Relaxed structures: K5Ba2Sb3

Films of K5Ba2Sb3 with (100) faces were cut to different thicknesses. Each has the bulk's composition, and bare surfaces. Indices refer to the conventional cell of the ordered crystal (I4/mmm). The in-plane lattice was held at the bulk's, and all atoms relaxed.

The (100) surface of K5Ba2Sb3 (I4/mmm), 5.8 Å film, relaxed in PBEsol:
20
Lattice="25.425 0 0 0 5.8075 0 0 0 15.9038" pbc="T T F"
K 0 2.904 3.453
K 3.413 0 4.735
K 22.012 0 4.735
Sb 0 0 5.423
Sb 5.203 2.904 6.074
Sb 20.222 2.904 6.074
Ba 6.911 0 6.515
Ba 18.514 0 6.515
K 1.842 2.904 6.828
K 23.583 2.904 6.828
K 10.87 0 9.076
K 14.555 0 9.076
Ba 5.802 2.904 9.388
Ba 19.623 2.904 9.388
Sb 7.509 0 9.829
Sb 17.916 0 9.829
Sb 12.713 2.904 10.481
K 9.3 2.904 11.169
K 16.125 2.904 11.169
K 12.713 0 12.45

The (100) surface of K5Ba2Sb3 (I4/mmm), 8.7 Å film, relaxed in PBEsol:
30
Lattice="25.425 0 0 0 5.8075 0 0 0 18.8076" pbc="T T F"
K 10.787 0 6.218
K 14.638 0 6.218
Ba 6.304 0 6.436
Ba 19.121 0 6.436
Sb 4.453 2.904 6.52
Sb 20.972 2.904 6.52
K 2.528 0 6.709
K 22.897 0 6.709
K 0 2.904 6.893
Sb 12.713 2.904 6.918
Sb 0 0 9.404
Sb 8.115 0 9.404
K 12.713 0 9.404
Sb 17.31 0 9.404
K 2.507 2.904 9.404
Ba 6.333 2.904 9.404
K 10.256 2.904 9.404
K 15.169 2.904 9.404
Ba 19.092 2.904 9.404
K 22.918 2.904 9.404
K 0 2.904 11.915
Sb 12.713 2.904 11.889
K 2.528 0 12.098
K 22.897 0 12.098
Sb 4.453 2.904 12.288
Sb 20.972 2.904 12.288
Ba 6.304 0 12.372
Ba 19.121 0 12.372
K 10.787 0 12.59
K 14.638 0 12.59

The (100) surface of K5Ba2Sb3 (I4/mmm), 11.6 Å film, relaxed in PBEsol:
40
Lattice="25.425 0 0 0 5.8075 0 0 0 21.7114" pbc="T T F"
K 10.782 0 6.046
K 14.643 0 6.046
Ba 6.234 0 6.359
Ba 19.191 0 6.359
Sb 4.425 2.904 6.703
Sb 21 2.904 6.703
Sb 12.713 2.904 6.786
K 2.528 0 6.983
K 22.897 0 6.983
K 0 2.904 7.058
Sb 8.182 0 9.144
Sb 17.243 0 9.144
K 12.713 0 9.17
K 10.313 2.904 9.219
K 15.112 2.904 9.219
Sb 0 0 9.379
Ba 6.351 2.904 9.484
Ba 19.074 2.904 9.484
K 2.383 2.904 9.701
K 23.042 2.904 9.701
K 10.329 0 12.01
K 15.096 0 12.01
Ba 6.361 0 12.227
Ba 19.064 0 12.227
Sb 12.713 2.904 12.332
K 2.4 0 12.492
K 23.025 0 12.492
K 0 2.904 12.542
Sb 4.53 2.904 12.567
Sb 20.895 2.904 12.567
K 12.713 0 14.653
K 10.184 2.904 14.729
K 15.241 2.904 14.729
Sb 0 0 14.926
Sb 8.287 0 15.008
Sb 17.138 0 15.008
Ba 6.479 2.904 15.352
Ba 18.946 2.904 15.352
K 1.931 2.904 15.666
K 23.494 2.904 15.666
